Relaxed structures: amorphous SiO2/HfO2 with an oxide layer of 75% Ba and 25% Bi

Each slab has the added oxide between SiO2 below and HfO2 above. Learned potentials melted, quenched and relaxed it. DFT then relaxed only its middle, for up to 12 steps.

A slab (Ba6Bi2Hf24O105Si24), relaxed in r2SCAN:
161
Lattice="10.5 0 0 0 10.5 0 0 0 30" pbc="T T F"
O 6.786 10.088 5.373
O 1.712 0.873 5.502
O 9.535 0.22 5.579
O 4.285 0.281 5.566
O 4.627 8.132 5.633
O 7.779 2.079 5.933
O 3.583 2.873 5.925
O 4.343 5.45 5.88
O 2.183 6.984 5.948
Si 5.308 9.598 5.984
Si 8.001 0.454 6.111
Si 3.167 1.306 6.134
Si 0.483 0.132 6.313
Si 3.774 6.914 6.344
O 9.868 6.897 6.258
O 8.024 4.979 6.524
O 0.832 9.074 6.587
Si 4.42 4.039 6.708
Si 0.841 7.464 6.736
Si 7.532 3.424 6.856
O 5.934 3.531 6.915
Si 8.569 6.41 7.147
O 7.524 7.674 7.389
O 5.565 9.463 7.581
O 7.997 10.326 7.64
O 3.092 1.121 7.739
O 0.487 0.898 7.76
O 3.866 6.94 7.989
Si 7.041 9.083 8.143
O 8.294 2.97 8.208
O 3.903 4.361 8.222
O 1.005 6.893 8.26
Si 1.804 0.98 8.705
O 9.058 6.115 8.657
Si 3.947 5.738 9.095
Si 10.318 6.826 9.38
O 1.838 9.962 9.364
O 5.481 5.804 9.741
O 6.792 8.824 9.732
O 1.714 2.116 9.784
Si 8.213 2.687 9.805
O 10.106 8.387 9.784
O 6.605 2.7 10.246
O 8.886 1.315 10.325
O 2.975 6.025 10.347
Si 0.855 9.261 10.412
O 9.014 3.822 10.627
O 4.209 8.429 10.637
O 0.034 5.893 10.707
O 7.972 6.15 10.87
Si 6.414 5.952 11.037
Si 5.757 8.73 10.99
Si 3.098 7.415 11.324
O 1.687 8.169 11.265
Si 9.178 5.225 11.435
Ba 1.562 3.7 11.501
O 0.274 10.309 11.46
Si 9.635 0.909 11.745
Si 5.944 2.955 11.705
O 6.106 7.346 11.879
O 5.953 10.078 11.857
O 6.182 4.595 11.964
O 4.405 2.694 12.141
O 8.491 0.026 12.555
O 10.218 2.106 12.605
O 6.765 2.016 12.781
O 3.394 6.936 12.792
Si 6.946 0.364 12.91
O 9.254 5.133 13
Ba 5 5.652 14.082
Hf 3.83 2.34 14.15
O 2.628 3.928 14.179
O 6.671 10.36 14.373
Ba 8.079 8.091 14.647
Ba 9.413 3.106 14.843
O 1.251 6.23 14.841
Bi 1.947 8.222 14.905
O 3.127 0.827 14.953
Si 1.976 4.906 15.433
O 0.009 8.734 15.521
O 5.011 2.913 15.592
O 5.469 7.603 15.632
O 1.003 3.932 16.219
O 3.334 5.443 16.17
O 10.022 1.186 16.309
Ba 5.29 10.204 16.449
O 5.869 5.014 16.884
O 2.946 8.248 16.851
O 8.007 9.1 16.985
Hf 9.876 9.953 16.996
Si 5.484 3.443 17.089
Hf 4.609 6.712 17.139
O 6.796 2.575 17.467
Ba 1.946 1.937 17.625
O 4.362 3.271 18.259
O 0.965 10.01 18.275
O 6.2 7.254 18.502
Bi 7.765 5.301 18.736
O 3.747 10.377 18.697
O 6.452 0.004 18.847
O 8.99 3.311 18.85
O 9.047 7.181 18.826
O 8.996 0.035 18.877
O 3.616 7.028 18.916
Hf 2.554 8.811 18.924
Hf 7.693 1.692 19.13
Hf 7.6 8.761 19.111
O 0.796 1.778 20.025
O 0.744 5.177 19.969
O 6.068 5.104 20.052
Hf 4.959 0.058 20.325
O 6.164 2.049 20.319
O 0.962 8.533 20.267
Hf 10.383 10.464 20.345
Hf 4.668 3.498 20.351
Hf 10.26 3.483 20.386
Hf 4.995 6.935 20.372
Hf 10.272 6.864 20.394
O 6.136 8.698 20.575
O 3.68 1.747 20.82
O 8.819 5.264 20.8
O 3.617 8.831 20.775
O 8.899 8.821 20.807
O 8.878 1.657 20.861
O 3.705 5.221 20.884
O 4.801 3.495 22.465
O 10.052 3.491 22.462
O 4.801 6.994 22.464
O 10.05 6.99 22.462
O 4.801 10.492 22.464
O 10.05 10.49 22.462
O 2.272 3.491 22.661
O 7.523 3.49 22.659
O 2.273 6.993 22.659
O 7.522 6.991 22.657
O 2.273 10.493 22.66
O 7.522 10.491 22.658
Hf 3.385 1.742 22.948
Hf 8.635 1.741 22.944
Hf 3.386 5.244 22.948
Hf 8.636 5.241 22.944
Hf 3.387 8.743 22.947
Hf 8.635 8.742 22.945
Hf 0.798 3.49 24.048
Hf 6.05 3.491 24.049
Hf 0.798 6.99 24.048
Hf 6.049 6.99 24.048
Hf 0.799 10.49 24.049
Hf 6.049 10.49 24.049
O 4.752 1.744 24.422
O 10.001 1.744 24.42
O 4.752 5.248 24.424
O 10.001 5.243 24.421
O 4.752 8.744 24.423
O 10.001 8.742 24.42
O 1.944 1.74 24.472
O 7.194 1.741 24.471
O 1.942 5.241 24.47
O 7.194 5.24 24.47
O 1.944 8.741 24.472
O 7.195 8.74 24.468

A slab (Ba6Bi2Hf24O105Si24), relaxed in r2SCAN:
161
Lattice="10.5 0 0 0 10.5 0 0 0 30" pbc="T T F"
O 10.209 9.089 5.446
O 7.659 10.104 5.436
O 9.969 1.146 5.534
O 5.078 9.391 5.511
O 5.818 1.536 5.551
O 4.571 6.675 5.627
O 2.568 8.235 5.646
O 1.618 2.688 5.797
Si 6.171 0 6.012
O 4.926 4.071 5.998
O 2.42 5.132 6.038
Si 9.177 10.267 5.967
Si 4.148 8.184 6.101
O 7.561 3.459 6.186
Si 1.2 8.951 6.16
O 1.77 10.483 6.172
Si 0.911 1.338 6.303
Si 6.017 2.934 6.39
Si 4.015 5.354 6.415
Si 1.333 4.062 6.631
O 10.188 4.301 6.638
Si 8.727 3.839 7.275
O 0.701 8.116 7.465
O 6.209 0.022 7.642
O 9.097 10.41 7.607
O 4.386 8.223 7.723
O 0.667 1.459 7.902
O 5.759 2.565 7.961
O 4.184 5.686 8.024
O 8.077 5.046 8.136
O 8.884 2.545 8.248
O 1.819 3.884 8.153
Si 9.695 1.157 8.492
Si 5.887 1.155 8.752
Si 4.749 7.035 8.784
O 1.702 6.401 9.014
O 6.361 6.863 8.994
Si 0.97 7.788 8.999
O 4.377 0.743 9.274
Si 7.11 5.452 9.387
Si 1.558 4.855 9.465
O 1.741 9.089 9.625
O 9.983 7.894 9.729
O 6.975 1.201 9.916
O 6.064 4.311 9.9
O 10.317 0.68 9.981
O 0.062 4.817 10.149
O 4.098 6.986 10.278
O 2.653 4.712 10.632
O 8.101 5.705 10.643
Si 1.118 10.241 10.586
Si 4.147 0.798 10.851
O 2.475 0.521 11.137
Si 9.508 8.372 11.229
O 4.494 2.347 11.313
Si 5.541 3.661 11.336
Si 9.542 5.429 11.308
Si 3.573 5.875 11.391
O 7.995 8.996 11.422
O 5.112 10.163 11.584
Ba 8.614 1.915 11.738
O 0.181 9.463 11.717
O 4.755 4.939 12.011
O 9.809 6.946 12.029
Si 6.526 9.442 12.228
O 6.751 3.353 12.296
O 9.551 4.431 12.541
O 2.829 6.582 12.611
O 7.069 0.213 13.138
O 6.019 8.192 13.06
Bi 3.832 8.387 14.008
Bi 3.188 1.791 14.068
Ba 7.374 4.93 14.167
Ba 0.769 5.872 14.179
Si 7.505 0.569 14.677
O 7.486 2.191 14.939
O 4.625 2.929 14.96
O 8.896 10.475 15.089
O 3.49 10.446 15.157
O 2.382 7.502 15.445
O 1.874 2.31 15.586
O 6.303 0.166 15.731
O 9.842 4.475 15.762
O 4.934 8.03 15.807
Hf 5.919 2.245 16.381
O 10.399 7.218 16.54
O 0.858 10.21 16.544
O 6.269 4.248 16.561
Ba 9.682 2.106 16.723
O 7.909 6.329 16.813
Hf 4.864 9.696 16.887
Hf 2.319 0.977 17.041
Hf 1.441 8.356 17.016
Ba 3.791 5.588 17.065
Ba 8.441 8.898 17.124
O 4.375 1.295 17.27
Hf 9.895 5.489 17.45
Si 7.15 5.151 17.609
O 3.047 9.634 17.922
O 1.23 4.791 18.001
O 7.027 1.845 18.073
O 8.362 4.299 18.272
O 6.119 9.257 18.278
O 1.371 1.847 18.484
O 2.34 7.215 18.478
O 6.006 5.74 18.566
O 0.472 8.951 19.001
O 10.122 6.284 19.505
O 8.303 8.65 19.748
O 9.356 1.8 19.838
O 3.649 5.182 19.834
Hf 1.634 5.474 19.819
Hf 2.538 8.855 19.893
Hf 7.425 2.004 19.965
O 4.365 8.43 20.126
Hf 6.304 8.904 20.25
Hf 0.749 1.839 20.352
Hf 10.003 8.035 20.402
Hf 5.498 5.375 20.464
O 1.718 0.109 20.835
O 6.792 0.303 20.817
O 1.401 3.666 20.813
O 6.617 3.695 20.753
O 6.594 7.012 20.938
O 1.584 7.315 20.917
O 0.189 1.902 22.531
O 5.439 1.904 22.535
O 0.194 5.405 22.533
O 5.442 5.402 22.534
O 0.192 8.906 22.534
O 5.442 8.905 22.535
O 2.717 1.904 22.733
O 7.968 1.903 22.73
O 2.721 5.402 22.731
O 7.97 5.403 22.728
O 2.72 8.904 22.731
O 7.969 8.903 22.737
Hf 1.607 0.152 23.016
Hf 6.857 0.153 23.02
Hf 1.607 3.653 23.017
Hf 6.856 3.653 23.017
Hf 1.609 7.153 23.017
Hf 6.858 7.153 23.019
Hf 4.192 1.903 24.122
Hf 9.444 1.902 24.118
Hf 4.194 5.401 24.121
Hf 9.443 5.402 24.119
Hf 4.194 8.903 24.12
Hf 9.446 8.902 24.122
O 0.242 0.154 24.49
O 3.049 0.153 24.544
O 5.49 0.155 24.493
O 8.3 0.155 24.546
O 0.239 3.652 24.488
O 3.048 3.654 24.546
O 5.49 3.652 24.491
O 8.298 3.653 24.541
O 0.241 7.154 24.489
O 3.05 7.154 24.543
O 5.491 7.151 24.491
O 8.3 7.15 24.545

A slab (Ba6Bi2Hf24O105Si24), relaxed in r2SCAN:
161
Lattice="10.5 0 0 0 10.5 0 0 0 30" pbc="T T F"
O 7.376 3.233 5.095
O 6.539 0.26 5.503
Si 7.037 1.801 5.88
O 9.09 5.178 5.995
O 6.461 5.6 6.049
Si 7.638 4.477 6.136
O 8.537 1.467 6.408
O 4.227 7.091 6.509
O 10.352 9.984 6.465
O 5.668 2.308 6.62
O 6.605 8.215 6.568
O 0.634 2.072 6.688
O 10.481 7.232 6.723
Si 6.073 9.755 6.72
Si 5.798 6.813 6.878
O 4.453 9.65 6.857
Si 9.944 0.983 6.995
O 2.06 8.692 6.99
O 3.15 3.108 7.085
O 0.946 4.693 7.097
Si 10.15 5.696 7.121
Si 0.469 8.68 7.24
Si 3.575 8.362 7.327
Si 1.544 3.213 7.426
O 7.687 3.846 7.634
Si 4.573 2.698 7.746
O 6.627 10.364 8.135
O 5.784 6.479 8.485
O 9.738 0.863 8.595
O 9.519 5.755 8.614
O 4.537 1.378 8.702
O 5.279 3.87 8.661
O 0.088 8.867 8.822
O 3.736 7.984 8.916
O 1.504 2.949 9.014
Si 6.876 3.673 9.018
Si 5.978 0.838 9.267
O 7 2.112 9.466
Si 0.231 10.388 9.494
O 1.821 0.353 9.567
Si 4.706 6.821 9.627
Si 9.873 5.824 10.198
O 6.924 4.658 10.263
O 4.029 5.516 10.316
Si 0.989 3.46 10.5
O 10.06 4.184 10.502
O 3.532 2.663 10.643
O 6.006 0.029 10.665
O 0.516 6.742 10.75
Si 2.509 1.325 10.791
O 5.416 7.69 10.774
O 10.318 10.264 11.034
O 8.613 6.138 11.224
O 1.127 2.085 11.341
Si 3.551 4.216 11.273
O 1.935 4.524 11.286
Si 7.371 5.198 11.701
Ba 2.21 8.44 11.694
O 3.136 0.353 11.86
Si 6.67 10.321 12.134
O 8.202 9.826 12.242
Si 5.483 7.553 12.392
Si 9.618 0.09 12.464
O 7.784 3.881 12.551
O 6.503 6.245 12.61
O 4.164 4.127 12.729
O 9.206 1.635 12.765
O 6.595 1.307 12.862
O 5.929 9.073 12.879
O 4.079 7.27 13.041
Si 7.836 2.382 13.308
Ba 10.232 5.798 13.335
O 0.069 9.906 13.572
Ba 3.855 1.673 13.998
O 1.344 7.725 14.4
O 7.771 2.68 14.834
Si 1.056 9.322 14.826
Ba 3.587 5.625 14.883
O 2.325 10.278 15.002
O 0.921 5.106 15.334
O 9.099 6.768 15.498
O 2.896 3.162 16.068
O 0.225 9.027 16.187
Hf 0.464 6.926 16.412
Bi 8.104 8.279 16.644
Hf 1.29 3.874 16.933
Ba 7.619 4.047 16.861
O 2.442 6.394 17.108
O 0.368 2.189 17.43
O 6.742 6.914 17.539
Ba 3.062 0.801 17.593
O 5.795 2.166 17.557
O 10.444 5.381 17.703
O 9.514 7.756 18.088
O 8.301 0.104 18.46
O 1.935 4.248 18.849
Hf 9.995 1.159 18.925
O 8.329 2.621 18.902
O 1.03 10.317 18.932
O 5.116 10.259 18.856
Hf 6.599 1.197 18.962
O 4.804 4.903 18.982
Hf 2.994 6.086 18.999
O 8.155 5.411 19.325
Hf 6.211 6.356 19.4
O 4.367 7.498 19.387
Hf 10.041 6.343 19.485
O 1.5 7.276 19.584
O 10.33 2.495 20.411
O 3.173 2.428 20.524
O 6.393 2.58 20.495
Hf 8.263 3.781 20.538
Hf 1.122 9.12 20.53
Bi 8.267 9.084 20.476
Hf 4.874 9.184 20.504
Hf 4.74 3.681 20.645
Hf 1.515 3.499 20.686
O 6.441 7.777 20.736
O 9.986 7.772 20.902
O 10.111 4.948 20.995
O 3.022 5.096 21.037
O 2.996 9.833 20.978
O 10.028 10.437 21.014
O 6.451 5.029 21.079
O 6.481 10.448 21.05
O 1.275 3.91 22.704
O 4.769 3.911 22.703
O 8.272 3.916 22.698
O 1.27 9.162 22.701
O 4.778 9.163 22.699
O 8.268 9.164 22.701
O 1.271 1.187 22.901
O 4.774 1.187 22.894
O 8.272 1.192 22.885
O 1.274 6.436 22.896
O 4.772 6.438 22.892
O 8.271 6.439 22.894
Hf 3.022 0.074 23.184
Hf 6.524 0.071 23.183
Hf 10.019 0.074 23.185
Hf 3.023 5.322 23.189
Hf 6.521 5.323 23.184
Hf 10.022 5.325 23.184
Hf 1.272 2.66 24.288
Hf 4.774 2.656 24.286
Hf 8.272 2.658 24.28
Hf 1.272 7.908 24.284
Hf 4.774 7.908 24.284
Hf 8.271 7.908 24.285
O 3.024 1.509 24.712
O 6.526 1.507 24.709
O 10.017 1.51 24.711
O 3.022 3.95 24.662
O 6.521 3.949 24.654
O 10.02 3.951 24.655
O 3.024 6.76 24.712
O 6.521 6.758 24.711
O 10.022 6.76 24.71
O 3.022 9.201 24.653
O 6.521 9.2 24.659
O 10.017 9.201 24.656

A slab (Ba6Bi2Hf24O105Si24), relaxed in r2SCAN:
161
Lattice="10.5 0 0 0 10.5 0 0 0 30" pbc="T T F"
O 6.931 1.698 5.349
O 6.355 4.455 5.579
O 7.755 9.486 5.573
O 8.863 3.273 5.698
O 6.727 7.056 5.848
O 9.401 7.14 5.936
Si 7.271 3.165 5.993
Si 6.895 0.259 6.151
O 0.881 2.665 6.186
Si 8.002 7.991 6.235
O 5.298 10.439 6.153
O 4.234 6.1 6.263
Si 5.842 5.8 6.394
O 1.516 6.285 6.402
O 3.029 1.208 6.771
Si 10.006 3.238 6.835
O 3.01 3.944 6.793
Si 10.464 6.344 6.942
Si 2.876 5.554 6.987
Si 2.219 2.569 7.105
O 10.113 4.796 7.281
Si 4.367 0.51 7.356
O 7.133 3.147 7.606
O 7.339 0.576 7.71
O 8.03 8.326 7.82
O 6.109 5.636 7.981
O 9.803 2.257 8.154
O 5.075 1.674 8.259
O 4.183 9.731 8.319
O 10.271 7.116 8.366
Si 6.678 1.872 8.476
O 2.779 5.827 8.587
O 1.797 2.549 8.685
Si 8.895 7.682 9.025
Si 0.29 2.632 9.437
Si 6.235 6.308 9.429
O 5.293 7.609 9.416
O 7.82 6.642 9.721
Si 4.941 9.156 9.699
O 0.676 4.302 9.863
Si 1.859 5.42 9.937
O 6.968 2.166 10.003
O 0.553 1.026 10.088
O 6.428 9.826 10.075
O 9.622 8.482 10.247
O 5.66 5.301 10.551
O 9.563 2.716 10.689
O 1.139 6.665 10.806
O 3.009 4.823 10.922
O 4.021 9.32 10.993
Si 9.96 1.241 11.298
O 8.674 0.262 11.418
Si 0.175 7.919 11.394
Ba 2.757 0.979 11.519
Si 6.385 2.406 11.477
O 4.825 2.991 11.469
Si 4.515 4.649 11.517
Si 7.16 10.173 11.492
O 6.245 0.889 12.145
O 1.127 8.932 12.161
O 7.223 3.37 12.393
O 7.239 8.829 12.418
O 9.556 7.316 12.517
O 0.359 1.437 12.598
Ba 9.461 4.377 12.631
O 4.508 5.21 12.996
Ba 3.452 7.815 12.979
Si 8.344 8.065 13.394
O 7.543 6.765 14.03
O 3.101 1.843 14.484
Ba 5.713 3.188 14.466
O 8.853 9.044 14.537
O 9.265 2.591 14.586
Ba 0.249 0.207 14.66
O 2.961 9.723 14.923
O 5.309 0.557 15.285
Si 3.647 0.585 15.396
Si 7.129 6.213 15.506
O 5.492 5.994 15.565
O 7.741 4.728 15.708
Bi 2.094 3.318 16.135
O 0.251 4.677 16.133
Hf 9.192 3.379 16.266
Bi 6.841 10.275 16.471
O 4.315 3.859 16.588
O 7.481 7.244 16.672
O 0.385 2.017 16.821
Si 4.681 5.382 16.844
O 7.731 1.677 16.912
O 3.354 1.131 16.951
O 3.342 6.27 17.139
Ba 0.359 6.98 17.401
O 5.581 5.633 18.235
O 5.862 0.386 18.379
O 8.954 5.769 18.469
O 2.228 3.235 18.563
O 9.094 3.189 18.593
O 5.598 8.25 18.641
O 8.838 8.517 18.556
Hf 7.434 7.027 18.709
O 2.331 8.307 18.683
Hf 3.902 1.709 18.817
Hf 0.383 1.946 18.818
O 5.654 2.879 18.815
Hf 3.935 7.146 18.903
Hf 7.481 1.761 19.02
O 9.407 0.659 19.129
O 1.81 0.657 19.213
O 0.57 5.478 19.917
Hf 9.154 4.627 20.069
O 3.786 5.499 20.081
O 4.028 0.23 20.169
Hf 5.621 4.338 20.17
O 7.246 5.532 20.232
Hf 2.241 9.52 20.236
Hf 9.021 9.509 20.222
Hf 5.7 9.613 20.162
Hf 2.104 4.339 20.316
O 7.331 0.253 20.418
O 0.403 3.013 20.61
O 3.851 2.986 20.622
O 7.439 3.074 20.617
O 7.361 8.211 20.606
O 3.945 8.272 20.671
O 0.386 8.821 20.664
O 5.641 6.522 22.25
O 2.14 1.271 22.255
O 5.643 1.272 22.254
O 9.138 1.266 22.252
O 2.135 6.52 22.253
O 9.144 6.515 22.251
O 2.141 3.797 22.443
O 5.64 3.798 22.441
O 9.14 3.791 22.447
O 2.141 9.046 22.444
O 5.64 9.048 22.442
O 9.142 9.043 22.444
Hf 0.391 2.678 22.736
Hf 3.89 2.681 22.736
Hf 7.389 2.679 22.737
Hf 0.39 7.926 22.737
Hf 3.889 7.932 22.733
Hf 7.389 7.93 22.732
Hf 2.141 0.014 23.836
Hf 5.641 0.015 23.835
Hf 9.14 0.012 23.835
Hf 2.14 5.264 23.835
Hf 5.641 5.265 23.832
Hf 9.14 5.263 23.835
O 0.388 1.303 24.207
O 3.891 1.306 24.206
O 7.391 1.305 24.211
O 0.388 6.554 24.212
O 3.889 6.556 24.203
O 7.39 6.557 24.203
O 0.392 4.113 24.262
O 3.891 4.115 24.261
O 7.387 4.116 24.262
O 0.391 9.363 24.263
O 3.892 9.364 24.263
O 7.389 9.364 24.258

A slab (Ba6Bi2Hf24O105Si24), relaxed in r2SCAN:
161
Lattice="10.5 0 0 0 10.5 0 0 0 30" pbc="T T F"
O 0.493 5.216 5.247
O 2.573 7.153 5.435
O 10.473 7.84 5.69
O 10.097 2.412 5.85
Si 1.056 6.641 5.872
O 5.292 7.533 5.954
O 3.752 9.564 5.987
O 7.954 8.522 6.1
Si 0.107 3.94 6.239
O 7.368 5.939 6.314
Si 3.743 7.962 6.287
O 5.491 1.182 6.453
Si 6.806 7.455 6.57
Si 9.496 8.738 6.642
O 10.063 10.273 6.577
O 2.925 1.389 6.726
Si 4.159 0.345 6.879
O 1.523 3.655 6.943
O 8.011 1.134 6.987
Si 9.605 1.288 6.958
O 6.892 3.44 7.107
O 9.396 4.462 7.176
Si 7.82 4.749 7.34
Si 6.64 1.864 7.384
O 1.114 6.364 7.464
Si 2.595 2.684 7.616
O 3.906 3.559 7.935
O 3.295 7.754 7.851
O 6.683 7.696 8.182
O 9.544 8.254 8.203
O 5.128 5.672 8.403
O 4.412 10.347 8.415
O 10.08 1.79 8.453
Si 2.109 6.927 8.596
O 6.284 1.548 8.95
O 7.615 5.301 8.858
O 2.072 2.208 9.052
Si 4.027 4.717 9.056
Si 6.416 6.373 9.066
O 2.703 5.606 9.336
O 1.352 7.927 9.572
Si 10.224 7.905 9.629
Si 5.128 0.623 9.679
Si 0.538 2.263 9.673
O 9.824 6.423 10.138
O 0.034 3.74 10.151
O 4.61 4.147 10.431
O 4.192 1.598 10.568
O 6.334 6.752 10.59
O 9.915 9.12 10.63
O 5.604 10.049 10.812
O 0.356 1.171 10.865
Si 10.16 5.084 11.035
Si 4.072 2.967 11.42
Si 10.425 10.304 11.609
O 2.524 3.274 11.798
O 1.029 5.498 11.854
O 9 4.869 12.111
Si 6.487 7.097 12.135
O 7.823 7.998 12.427
Si 5.267 9.665 12.375
O 9.07 0.025 12.496
O 5.235 8.046 12.545
O 1.172 9.741 12.503
O 4.996 3.077 12.728
Bi 7.193 3.65 12.652
Si 2.059 4.555 12.719
O 3.841 10.188 12.9
O 6.372 5.716 12.972
O 3.311 5.457 13.16
Si 8.082 9.432 13.239
O 6.571 10.136 13.28
Si 2.36 10.107 13.631
O 1.263 4.073 14.029
O 2.053 1.101 14.132
Ba 0.544 7.256 14.087
Hf 4.808 4.865 14.41
O 8.76 9.026 14.619
O 6.701 3.806 14.67
O 2.234 9.045 14.815
Hf 1.944 2.603 15.342
O 3.696 3.628 15.496
Bi 9.214 4.29 15.722
O 4.759 6.208 15.737
Ba 6.782 7.731 16.049
O 0.124 2.715 16.084
O 0.196 6.058 16.337
Ba 9.352 0.439 16.665
Ba 5.564 2.068 16.921
O 6.963 10.27 16.966
O 2.565 1.771 17.114
O 8.2 5.752 17.098
O 8.108 3.083 17.165
Ba 2.902 5.47 17.587
Ba 2.737 9.7 17.798
O 8.736 8.444 17.936
Hf 9.801 6.835 18.024
Hf 7.712 4.384 18.645
O 1.209 7.484 18.646
O 0.493 0.591 18.658
O 5.769 4.151 18.718
O 5.939 7.819 18.674
O 5.263 0.239 18.798
O 0.633 3.957 18.766
Hf 6.991 9.59 18.827
Hf 1.756 2.279 18.941
O 3.246 3.548 19.386
O 9.099 5.74 19.535
O 8.437 0.064 19.789
O 2.79 0.885 19.951
O 8.467 3.277 20.06
O 3.52 6.223 20.083
O 3.484 8.812 20.327
Hf 10.209 0.347 20.481
Hf 4.769 4.066 20.485
Hf 10.164 4.187 20.498
Hf 1.879 7.48 20.52
Hf 5.106 7.473 20.453
Hf 4.517 0.375 20.612
O 0.562 2.25 20.899
O 5.445 2.23 20.977
O 5.978 5.709 21.027
O 0.745 9.196 21.003
O 6.015 9.298 20.975
O 0.903 5.789 21.083
O 4.705 0.504 22.68
O 9.955 0.501 22.676
O 4.705 4.008 22.683
O 9.956 4.003 22.672
O 4.704 7.504 22.683
O 9.954 7.502 22.673
O 1.984 0.501 22.88
O 7.234 0.5 22.867
O 1.986 3.999 22.877
O 7.235 4.001 22.868
O 1.985 7.502 22.878
O 7.231 7.498 22.875
Hf 6.12 2.25 23.158
Hf 0.872 2.25 23.162
Hf 6.117 5.748 23.166
Hf 0.872 5.75 23.158
Hf 0.871 9.25 23.161
Hf 6.119 9.251 23.16
Hf 3.459 0.5 24.268
Hf 8.705 0.498 24.259
Hf 3.457 4 24.269
Hf 8.708 3.998 24.258
Hf 3.457 7.501 24.27
Hf 8.708 7.497 24.259
O 4.755 2.254 24.635
O 10.003 2.253 24.633
O 10.003 5.748 24.63
O 4.754 5.751 24.645
O 10.004 9.247 24.633
O 4.756 9.253 24.639
O 7.561 2.248 24.681
O 2.312 2.251 24.694
O 7.562 5.746 24.687
O 2.311 5.751 24.689
O 2.313 9.251 24.693
O 7.563 9.251 24.682

A slab (Ba6Bi2Hf24O105Si24), relaxed in r2SCAN:
161
Lattice="10.5 0 0 0 10.5 0 0 0 30" pbc="T T F"
O 1.396 0.926 5.398
O 4.021 1.155 5.44
O 2.792 8.955 5.445
O 6.609 2.054 5.594
O 0.823 3.657 5.704
O 9.337 1.757 5.846
Si 2.76 0.124 5.858
O 4.261 6.503 5.895
O 4.731 3.863 5.968
Si 0.438 2.083 6.088
Si 5.057 2.26 6.126
O 1.676 6.366 6.293
Si 2.963 7.455 6.276
O 9.622 5.495 6.505
Si 7.914 2.068 6.599
Si 0.707 5.04 6.642
Si 5.08 5.308 6.693
O 6.716 5.609 6.706
O 8.079 3.522 7.303
Si 8.201 5.135 7.275
O 2.84 0.066 7.478
O 0.707 1.94 7.67
O 5.08 1.998 7.739
O 7.493 1.018 7.789
O 3.342 8.028 7.753
O 5.368 9.921 8.052
O 1.086 4.467 8.154
O 4.499 5.243 8.223
Si 3.788 9.513 8.246
Si 6.01 0.874 8.468
O 8.447 5.785 8.732
Si 0.792 3.009 8.873
O 9.896 3.546 9.664
Si 4.296 5.371 9.848
O 3.442 9.495 9.8
O 1.826 2.42 9.927
Si 9.268 5.07 9.983
O 6.181 0.92 10.077
O 4.258 6.931 10.253
O 2.917 4.697 10.382
O 10.42 6.066 10.575
O 5.456 4.593 10.724
Si 4.171 8.447 10.794
O 5.682 8.953 10.965
Si 2.551 3.28 11.134
O 8.218 4.771 11.219
Si 6.417 10.338 11.299
O 8.02 9.982 11.405
O 3.978 2.582 11.515
O 7.81 7.341 11.553
Si 5.202 3.553 11.981
Si 0.106 6.796 12.044
O 10.141 8.371 12.004
O 3.289 8.625 12.103
Ba 9.539 2.274 12.184
O 1.53 3.289 12.344
Si 8.508 8.66 12.274
Si 7.986 5.951 12.362
O 6.529 2.775 12.468
O 1.609 6.681 12.623
O 5.837 0.36 12.711
O 9.511 6.011 13.015
O 4.63 4.316 13.307
Si 2.816 7.629 13.271
O 6.774 5.762 13.407
Si 6.557 1.533 13.65
O 4.168 6.776 13.65
O 8.207 8.694 13.816
O 8.112 1.215 13.859
Si 5.244 5.614 14.06
O 10.178 2.994 14.503
O 2.314 8.461 14.51
Bi 1.366 4.065 14.587
O 5.789 1.839 15.016
Ba 10.421 9.365 15.294
Ba 3.591 0.461 15.662
O 5.372 5.665 15.651
O 2.115 2.679 16.008
O 9.857 7.073 16.068
Ba 7.207 7.854 16.096
Ba 8.487 2.031 16.322
O 0.953 5.006 16.736
Ba 3.03 7.176 16.7
O 8.552 9.954 16.943
O 8.78 4.769 17.006
Si 10.037 5.809 16.998
O 4.924 9.246 17.066
O 1.878 9.54 17.072
Bi 5.669 4.207 17.689
Hf 1.797 3.349 17.899
O 3.37 4.629 18.064
O 2.631 1.521 18.346
O 7.365 3.069 18.53
O 10.094 6.11 18.651
O 7.012 8.404 18.669
O 10.352 8.693 18.718
O 6.848 0.588 18.836
O 10.254 0.78 18.751
O 10.433 3.38 18.832
O 6.801 5.682 18.772
Hf 5.428 9.689 18.887
Hf 8.657 9.815 18.919
Hf 1.423 10.056 18.859
Hf 8.686 4.566 19.157
O 3.5 6.949 19.155
O 3.441 9.937 19.573
O 4.962 3.163 19.786
O 2.255 3.383 20.104
Hf 3.444 5.056 20.089
Hf 3.41 1.675 20.254
Hf 6.844 2.034 20.282
Hf 6.883 7.147 20.32
Hf 10.351 7.372 20.295
Hf 10.24 2.001 20.378
O 8.616 8.381 20.547
O 5.351 8.5 20.596
O 1.425 8.695 20.566
O 8.628 0.697 20.748
O 8.587 3.215 20.691
Hf 3.325 8.118 20.676
O 5.213 0.791 20.838
O 1.538 0.883 20.817
O 8.637 5.888 20.785
O 5.146 5.821 20.91
O 1.777 6.016 20.864
O 3.406 1.893 22.485
O 6.896 1.894 22.485
O 10.397 1.893 22.483
O 3.404 7.142 22.484
O 6.899 7.144 22.484
O 10.401 7.144 22.482
O 3.403 4.612 22.674
O 6.905 4.614 22.675
O 10.401 4.613 22.672
O 3.4 9.864 22.683
O 6.895 9.863 22.684
O 10.397 9.864 22.686
Hf 1.648 0.475 22.967
Hf 5.148 0.48 22.972
Hf 8.645 0.476 22.969
Hf 1.652 5.727 22.96
Hf 5.153 5.73 22.96
Hf 8.652 5.728 22.962
Hf 3.401 3.141 24.067
Hf 6.901 3.142 24.069
Hf 10.399 3.14 24.066
Hf 3.399 8.388 24.072
Hf 6.895 8.388 24.073
Hf 10.397 8.387 24.072
O 1.649 1.841 24.439
O 5.149 1.845 24.448
O 8.646 1.842 24.441
O 1.648 7.088 24.438
O 5.15 7.09 24.442
O 8.649 7.09 24.44
O 1.65 4.283 24.485
O 5.151 4.288 24.487
O 8.653 4.286 24.491
O 1.648 9.531 24.495
O 5.146 9.535 24.501
O 8.645 9.532 24.496
